Li2PbGeSe2S2 (Fmm2)

This crystal was derived from Li2PbGeSe4 (I-42m; itself a constructed crystal) by replacing 50% of the Se by S in an ordered pattern.

Our DFT code relaxed the cell in HSE06, with our DFT code's soft PAW datasets, plane waves to 420 eV, Gaussian smearing of 0.02 eV, and energies, forces and stresses corrected to twice the k-points along each axis by r2SCAN's change. A copy was also relaxed with r2SCAN (our DFT code) and the machine-learned potential PET-OMat-S.

Computing times, on virtual CPUs of a shared AMD EPYC server
Method | k-points | One run
HSE06 (our DFT code) | 4×4×4 | 70 s on 2 CPUs
r2SCAN (our DFT code) | 5×5×5 | 58 s on 1 CPU
rSCAN (GPAW) | 5×5×5 | not given
MS0 (VASP) | 5×5×5 | not given
M06-SX (VASP) | 3×3×3 | not given
G0W0@r2SCAN (VASP) | 4×4×4 | not given
evGW@r2SCAN (VASP) | 2×2×2 | not given
PET-OMat-S | n/a | under 1 s on 1 CPU
One run is the wall time to compute the 8-atom cell from scratch, at fixed geometry with those k-points, plus any analysis of its bands, orbitals and charges, which differs between methods. Semilocal runs correct the energies, forces and stresses of HSE06 (our DFT code) for a coarse k-mesh, and a single run's time leaves them out.

Spin-orbit coupling is left out of the properties listed below, though the crystal holds Pb. The formation energy's elemental references include the S8 molecule. A review of the runs doubts the band gap from G0W0@r2SCAN (VASP) and evGW@r2SCAN (VASP), as the result may have an error that comes from the set-up or the analysis.

data_Li2PbGeSe2S2
_symmetry_space_group_name_H-M 'Fmm2'
_symmetry_Int_Tables_number 42
_cell_length_a 9.315
_cell_length_b 9.573
_cell_length_c 8.005
_cell_angle_alpha 90
_cell_angle_beta 90
_cell_angle_gamma 90
loop_
_atom_site_label
_atom_site_fract_x
_atom_site_fract_y
_atom_site_fract_z
Li1 0.25 0.25 0.2711
Ge1 0 0 0.4876
S1 0.1953 0 0.3295
Se1 0 0.2992 0.1563
Pb1 0 0 0.9986

At 0 K, HSE06 finds it unstable, with imaginary vibration at the zone centre (down to 48i cm⁻¹), though LDA in the program VASP finds no imaginary vibration at the zone centre. Its HSE06 energy of mixing from Li2PbGeSe4 and Li2PbGeS4 in the I-42m structure is +6 meV/atom.

Property | HSE06 | r2SCAN | PET-OMat-S
Band gap (eV) | 2.69 | 2.29 | n/a
Formation energy (eV/atom) | −0.855 | −0.908 | −0.776
Volume per atom (Å³) | 22.31 | 22.39 | 22.88

evGW@r2SCAN tends to overestimate gaps. The self-consistent evGW@r2SCAN in the program VASP gives a band gap of 2.60 eV.